Relaxed surfaces of TiOs2Hf2Au2 (I4/mmm)

Miller indices refer to the conventional cell with roughly a = 3.2 Å, c = 22.8 Å. A slab's termination, or an adsorbate's site, needn't be the most stable one. Unless it was free, the lattice is the bulk crystal's, which may come from another functional.

A (001) slab (2 Au, 2 Hf, 2 Os and 1 Ti atoms), relaxed in r2SCAN:
7
Lattice="3.1304 0 0 0 3.1304 0 0 0 25.3024" pbc="T T F"
Au 0 0 7.529
Hf 1.565 1.565 9.421
Os 0 0 11.113
Ti 1.565 1.565 12.651
Os 0 0 14.189
Hf 1.565 1.565 15.881
Au 0 0 17.773
